Relaxed crystal structures

Cd2InSbTe2 (Pmn21), relaxed in r2SCAN+rVV10:
{"group": "Pmn2_1", "cell": {"a": 4.602, "b": 13.839, "c": 6.526}, "sites": [["In", "2a", 0, 0.0769, 0], ["Sb", "2a", 0, 0.9138, 0.7458], ["Cd", "2a", 0, 0.7545, 0.0061], ["Te", "2a", 0, 0.2511, 0.763], ["Cd", "2a", 0, 0.416, 0.0217], ["Te", "2a", 0, 0.5822, 0.7709]]}

CdZnInSbTe2 (Pmn21), relaxed in r2SCAN+rVV10:
{"group": "Pmn2_1", "cell": {"a": 4.512, "b": 13.532, "c": 6.365}, "sites": [["In", "2a", 0, 0.0782, 0], ["Sb", "2a", 0, 0.9059, 0.7566], ["Zn", "2a", 0, 0.7526, 0.0044], ["Te", "2a", 0, 0.2498, 0.735], ["Cd", "2a", 0, 0.4121, 0.0154], ["Te", "2a", 0, 0.5888, 0.779]]}

Cd2InSbTe2 (Imm2), relaxed in r2SCAN+rVV10:
{"group": "Imm2", "cell": {"a": 4.601, "b": 13.866, "c": 6.531}, "sites": [["In", "2a", 0, 0, 0], ["Sb", "2b", 0, 0.5, 0.7403], ["Cd", "4d", 0, 0.338, -0.0119], ["Te", "4d", 0, 0.1668, 0.7456]]}

CdZnInSbTe2 (Cm), relaxed in r2SCAN+rVV10:
{"group": "Cm", "cell": {"a": 14.991, "b": 4.512, "c": 6.371, "beta": 115.26}, "sites": [["In", "2a", 0, 0, 0], ["Te", "2a", 0.1638, 0, 0.8842], ["Cd", "2a", 0.3334, 0, 0.3193], ["Sb", "2a", 0.5053, 0, 0.258], ["Zn", "2a", 0.6612, 0, 0.6506], ["Te", "2a", 0.8235, 0, 0.5805]]}

Cd2GaAlSb2Te2 (Pm), relaxed in r2SCAN+rVV10:
{"group": "Pm", "cell": {"a": 8.974, "b": 4.415, "c": 6.349, "beta": 89.94}, "sites": [["Al", "1a", 0.115, 0, 0], ["Sb", "1b", 0.1129, 0.5, 0.2356], ["Cd", "1b", 0.3542, 0.5, 0.5075], ["Te", "1a", 0.3693, 0, 0.7872], ["Cd", "1a", 0.6461, 0, 1.0112], ["Te", "1b", 0.6318, 0.5, 0.2882], ["Ga", "1b", 0.888, 0.5, 0.5031], ["Sb", "1a", 0.8857, 0, 0.7359]]}

CdZnInSbTe2 (Cc), relaxed in r2SCAN+rVV10:
{"group": "Cc", "cell": {"a": 7.823, "b": 13.53, "c": 7.8, "beta": 109.28}, "sites": [["In", "4a", 0, 0.0787, 0], ["Zn", "4a", 0.0077, 0.2481, 0.5051], ["Cd", "4a", 0.0131, 0.4141, 0.0054], ["Te", "4a", 0.3841, 0.0902, 0.1201], ["Te", "4a", 0.3716, 0.2518, 0.6394], ["Sb", "4a", 0.3867, 0.4062, 0.1243]]}

CdZnInSbTe2 (Cc), relaxed in r2SCAN+rVV10:
{"group": "Cc", "cell": {"a": 13.535, "b": 7.776, "c": 7.394, "beta": 90.11}, "sites": [["In", "4a", 0, 0.1553, 0.5], ["Sb", "4a", 0.0058, 0.1817, 0.8758], ["Zn", "4a", 0.1618, 0.3367, -0.0025], ["Te", "4a", 0.1626, 0.3474, 0.3587], ["Cd", "4a", 0.8317, 0.327, 0.9968], ["Te", "4a", 0.8232, 0.3225, 0.3823]]}

Cd2InAlSb2Te2 (C2), relaxed in r2SCAN+rVV10:
{"group": "C2", "cell": {"a": 9.158, "b": 12.599, "c": 6.489, "beta": 134.74}, "sites": [["Al", "2a", 0, 0, 0], ["In", "2b", 0, 0.7352, 0.5], ["Cd", "2a", 0, 0.5079, 0], ["Cd", "2b", 0, 0.2422, 0.5], ["Sb", "4c", 0.2343, 0.1171, -0.0069], ["Te", "4c", 0.7665, 0.8771, 0.5261]]}
